Relaxed structures: Fd-3m Si(110) on P2/c GdTaO4(001)

4 cells of Si(110) on 3 of GdTaO4(001), with [001] along [010]; the film is strained by +0.6% and +0.4% in the plane and −0.2% along its normal. The learned potential PET-MAD placed the film on the substrate, for up to three pairs of terminations. DFT then relaxed up to 6 Å on each side of the interface, with the rest of the substrate held and the rest of the film rigid, and the same atoms of each slab alone.

The strained slab of Fd-3m Si(110) alone (H8Si96), relaxed in r2SCAN+rVV10:
104
Lattice="0 5.4617 0 -15.4229 0 0 0 0 35.84" pbc="T T F"
Si -14.028 1.86 6.703
Si -10.173 1.859 6.704
Si -6.317 1.859 6.704
Si -2.461 1.859 6.704
Si -12.101 0.741 7.391
Si -8.245 0.742 7.392
Si -4.389 0.742 7.392
Si -0.533 0.741 7.391
Si -14.028 3.06 8.752
Si -10.172 3.06 8.753
Si -6.317 3.059 8.753
Si -2.461 3.06 8.753
Si -12.1 4.395 8.812
Si -8.245 4.395 8.813
Si -4.389 4.395 8.813
Si -0.533 4.395 8.812
Si -12.101 0.367 10.716
Si -8.246 0.367 10.716
Si -4.389 0.368 10.716
Si -0.532 0.367 10.716
Si -14.028 1.732 10.702
Si -10.174 1.731 10.702
Si -6.317 1.73 10.703
Si -2.46 1.731 10.702
Si -14.029 3.088 12.632
Si -10.173 3.088 12.632
Si -6.317 3.088 12.632
Si -2.461 3.088 12.632
Si -12.101 4.449 12.632
Si -8.245 4.449 12.632
Si -4.389 4.449 12.632
Si -0.533 4.449 12.632
Si -12.101 0.357 14.549
Si -8.245 0.357 14.549
Si -4.389 0.357 14.549
Si -0.534 0.357 14.549
Si -14.029 1.718 14.549
Si -10.173 1.718 14.549
Si -6.317 1.718 14.549
Si -2.461 1.718 14.549
Si -14.029 3.088 16.466
Si -10.173 3.088 16.466
Si -6.317 3.088 16.466
Si -2.461 3.088 16.466
Si -12.101 4.449 16.466
Si -8.245 4.449 16.466
Si -4.389 4.449 16.466
Si -0.533 4.449 16.466
Si -12.101 0.357 18.382
Si -8.245 0.357 18.382
Si -4.389 0.357 18.382
Si -0.534 0.357 18.382
Si -14.029 1.718 18.382
Si -10.173 1.718 18.382
Si -6.317 1.718 18.382
Si -2.461 1.718 18.382
Si -14.029 3.088 20.299
Si -10.173 3.088 20.299
Si -6.317 3.088 20.299
Si -2.461 3.088 20.299
Si -12.101 4.449 20.299
Si -8.245 4.449 20.299
Si -4.389 4.449 20.299
Si -0.533 4.449 20.299
Si -12.101 0.357 22.216
Si -8.245 0.357 22.216
Si -4.389 0.357 22.216
Si -0.534 0.357 22.216
Si -14.029 1.718 22.216
Si -10.173 1.718 22.216
Si -6.317 1.718 22.216
Si -2.461 1.718 22.216
Si -14.027 3.092 24.124
Si -10.171 3.092 24.124
Si -6.315 3.092 24.124
Si -2.459 3.092 24.124
Si -12.097 4.45 24.125
Si -8.241 4.45 24.125
Si -4.385 4.45 24.125
Si -0.53 4.45 24.125
Si -12.095 0.366 26.032
Si -8.239 0.366 26.032
Si -4.383 0.366 26.032
Si -0.527 0.366 26.032
Si -14.022 1.72 26.033
Si -10.166 1.72 26.033
Si -6.31 1.72 26.033
Si -2.455 1.72 26.033
Si -14.021 3.11 27.922
Si -10.165 3.11 27.922
Si -6.309 3.11 27.922
Si -2.454 3.11 27.922
Si -12.092 4.444 27.922
Si -8.236 4.444 27.922
Si -4.381 4.444 27.922
Si -0.525 4.444 27.922
H -14.017 2.251 29.146
H -10.161 2.251 29.146
H -6.305 2.251 29.146
H -2.449 2.251 29.146
H -12.092 5.301 29.146
H -8.237 5.301 29.146
H -4.381 5.301 29.146
H -0.525 5.301 29.146
